Relaxed structures from a DFT study of an O vacancy near the interface of amorphous Al2O3 on amorphous In3GaZn2O8

They can include metastable forms and reference structures, such as a clean host or a free molecule. Learned potentials proposed many of the starting structures, and made any amorphous part.

A reaction's end (Al52Ga10In30O157Zn20), relaxed in HSE06:
269
Lattice="11 0 0 0 11 0 0 0 26.1985" pbc="T T T"
O 7.563 9.492 0.248
O 0.326 10.076 0.208
In 8.234 3.511 0.45
In 2.611 3.793 0.649
O 5.55 7.249 0.605
Zn 3.586 0.368 0.75
Zn 6.923 0.229 0.812
O 9.276 5.15 1.022
Ga 5.778 5.375 1.024
O 6.039 3.188 1.132
In 3.477 7.526 1.071
O 1.321 7.732 1.121
In 9.39 9.093 1.112
O 3.899 5.294 1.344
In 0.133 6.014 1.434
Zn 0.055 2.495 1.616
O 3.289 9.709 1.74
O 9.193 2.262 1.784
O 3.337 2.049 1.873
Zn 1.349 9.71 1.947
O 1.088 4.037 2.25
O 9.522 7.472 2.404
O 5.902 0.133 2.476
O 0.868 0.829 2.515
O 6.56 5.718 2.735
Zn 8.507 5.711 2.732
O 8.874 10.479 2.651
In 5.433 2.129 2.781
O 3.922 7.337 3.128
Zn 4.159 5.301 3.333
Ga 2.366 1.547 3.403
Ga 10.37 0.132 3.472
Zn 8.932 2.722 3.637
O 0.641 6.546 3.634
O 0.283 9.473 3.644
In 4.302 9.483 3.582
O 7.206 1.98 4.04
O 4.717 3.569 4.019
O 9.53 4.519 4.018
Ga 10.258 7.755 4.123
O 3.473 0.34 4.286
In 0.76 4.484 4.337
O 6.152 8.964 4.287
In 7.275 10.747 4.257
Zn 2.38 7.126 4.352
In 6.51 6.929 4.636
O 10.129 1.458 4.679
O 1.835 2.642 4.781
O 2.751 5.287 4.841
O 8.601 7.247 5.009
O 2.984 8.732 5.283
Zn 1.224 9.512 5.394
O 7.011 5.048 5.658
In 6.401 2.857 5.77
O 8.705 10.28 5.808
In 3.631 3.738 5.853
O 10.877 8.13 5.92
O 6.12 0.582 6.019
Zn 4.146 0.451 6.131
In 9.06 4.989 6.071
O 0.162 4.889 6.294
O 5.176 6.86 6.293
Zn 1.359 1.626 6.445
In 9.466 1.068 6.637
O 8.306 2.933 6.804
In 8.914 8.42 6.873
O 0.921 10.693 6.862
O 3.192 1.968 6.979
Zn 0.429 6.587 7.072
Zn 5.809 5.294 7.24
In 3.926 8.187 7.16
O 10.957 2.205 7.55
O 9.388 6.431 7.677
O 4.321 10.202 7.663
O 1.812 7.776 7.884
In 6.483 10.755 7.94
O 7.196 8.762 8.023
O 4.084 4.6 8.16
Ga 0.906 9.459 8.207
O 8.411 0.624 8.437
O 5.916 1.697 8.849
In 4.007 2.563 8.769
O 10.171 9.115 8.811
In 7.716 2.779 8.856
O 6.779 4.795 8.911
Zn 8.565 5.608 9.22
O 4.384 8 9.293
In 0.172 2.988 9.382
O 9.311 3.835 9.81
Zn 2.259 7.5 9.829
O 1.825 9.648 9.81
In 3.956 10.106 9.841
In 6.531 8.172 9.91
O 3.244 1.089 10.03
In 4.816 5.195 10.068
O 6.075 10.233 10.187
In 9.154 0.032 10.271
O 1.864 3.664 10.279
Ga 10.124 8.012 10.335
O 10.8 1.21 10.409
O 8.463 7.183 10.42
O 0.505 6.873 10.624
Zn 1.483 0.375 10.686
O 4.649 3.23 10.768
Zn 5.918 1.553 10.919
O 7.894 1.641 10.935
O 3.171 6.281 11.064
O 5.978 6.506 11.164
O 9.793 9.466 11.535
Ga 3.005 2.696 11.568
In 1.41 5.275 11.819
In 9.079 2.937 11.999
O 3.672 9.53 12.006
Zn 7.811 6.404 12.158
O 2.039 1.289 12.316
In 4.438 7.485 12.279
O 10.818 3.928 12.371
O 7.874 4.545 12.634
O 5.245 1.214 12.707
O 6.18 8.567 12.715
O 2.849 4.049 12.819
Zn 5.446 10.332 12.827
O 9.975 1.402 13.338
Ga 9.871 8.938 13.319
O 8.634 7.565 13.527
Ga 0.8 1.431 13.617
O 0.582 8.374 13.729
In 2.417 9.442 13.66
O 0.837 5.663 13.944
O 3.372 7.523 13.999
Al 10.923 4.202 14.109
Ga 5.85 2.019 14.216
O 5.621 3.861 14.273
Al 7.449 4.205 14.306
O 7.668 2.4 14.425
Zn 3.783 4.438 14.371
In 7.075 8.515 14.599
O 1.305 10.946 14.58
O 0.908 2.887 14.731
O 6.322 10.469 14.692
O 9.387 9.925 14.828
Al 0.709 7.065 14.919
O 9.412 4.489 14.987
In 9.101 1.073 15.234
O 7.236 5.677 15.371
O 3.025 9.37 15.721
O 10.171 7.241 15.838
Al 3.597 7.619 15.847
O 5.221 1.568 15.949
O 4.013 5.758 15.9
Al 8.941 5.95 15.923
O 5.586 7.67 15.947
O 1.878 6.854 16.186
Al 6.119 0.063 16.316
O 2.982 3.521 16.279
Al 9.738 8.946 16.301
Al 1.792 10.52 16.278
Al 5.725 5.848 16.404
Al 1.19 2.644 16.497
O 8.046 8.472 16.617
O 10.353 2.074 16.678
Al 2.345 5.186 16.703
O 7.8 0.411 16.801
O 2.014 1.144 16.886
O 0.254 9.712 16.939
Al 4.511 2.87 16.968
O 0.621 4.315 17.038
O 5.703 4.182 17.237
Al 9.757 3.586 17.404
O 5.466 9.837 17.396
O 8.867 5.163 17.508
Al 6.508 8.269 17.491
O 8.016 2.898 17.829
O 3.804 7.749 17.855
O 6.591 6.409 17.965
Al 7.243 4.473 18.11
O 2.558 10.264 18.21
Al 4.048 9.402 18.337
Al 7.886 1.247 18.354
O 4.168 2.043 18.464
O 2.512 5.313 18.451
Al 2.506 1.144 18.719
Al 0.802 9.633 18.677
O 1.399 2.592 18.812
Al 2.671 6.97 18.957
Al 1.073 4.387 19.09
O 6.432 0.63 19.155
O 10.171 3.513 19.19
O 1.295 8.014 19.162
O 6.781 8.553 19.242
O 10.125 9.115 19.283
O 9.304 0.909 19.36
O 0.006 5.774 19.445
Al 10.86 1.874 19.545
O 0.759 0.229 19.556
Al 7.177 6.825 19.692
O 7.472 4.771 19.865
Al 10.63 7.459 19.911
Al 5.04 1.57 19.977
Al 9.402 5.065 19.959
O 8.89 6.833 20.024
O 4.488 9.386 20.125
Al 6.336 10.017 20.279
Al 9.45 10.383 20.26
O 3.31 0.904 20.405
O 3.401 6.801 20.549
O 1.804 4.345 20.909
O 5.896 6.415 20.871
O 5.884 2.861 20.975
O 7.933 10.246 21.046
O 0.416 1.931 21.275
Al 6.102 4.664 21.33
Al 4.794 7.797 21.285
O 5.529 0.395 21.374
Al 0.923 0.216 21.462
O 2.037 9.844 21.54
Al 3.755 10.501 21.477
O 9.804 4.669 21.633
O 0.116 7.452 21.621
Al 2.912 5.526 21.655
O 10.373 10.444 21.734
O 6.134 8.824 21.938
Al 1.335 3.128 22.095
O 4.329 4.6 22.22
Al 6.493 1.695 22.307
Al 1.659 8.183 22.388
Al 0.075 5.785 22.523
O 3.592 8.308 22.567
Al 7.514 9.615 22.637
O 8.144 2.334 22.693
O 7.143 4.886 22.837
O 1.851 6.337 22.805
O 2.724 2.447 23.016
Al 8.79 4.148 22.989
O 0.595 4.077 23.334
O 3.938 10.945 23.284
O 0.98 0.437 23.417
Al 10.408 10.034 23.429
O 6.982 0.116 23.527
Al 4.121 3.41 23.518
O 8.934 8.94 23.455
O 5.558 2.388 23.689
O 9.767 5.921 23.754
Al 2.605 0.882 23.867
O 0.693 8.829 23.851
O 4.964 6.479 24.079
Al 6.509 5.801 24.237
Al 4.106 7.95 24.198
Al 8.559 1.583 24.265
Al 5.379 10.845 24.321
Al 9.206 7.421 24.403
O 9.805 0.354 24.56
O 9.313 3.39 24.605
O 7.51 7.162 24.817
O 5.358 9.14 24.784
Al 0.049 3.858 24.975
O 4.009 3.396 25.299
O 2.779 8.104 25.327
Al 0.495 0.616 25.371
O 2.311 0.637 25.54
O 7.455 1.802 25.645
Al 5.675 2.582 25.596
O 6.588 4.678 25.6
Al 0.968 8.43 25.614
O 5.181 0.766 25.83
O 10.21 7.808 25.786
Al 6.521 8.265 25.796
O 0.397 2.333 25.857
O 1.024 4.946 25.959
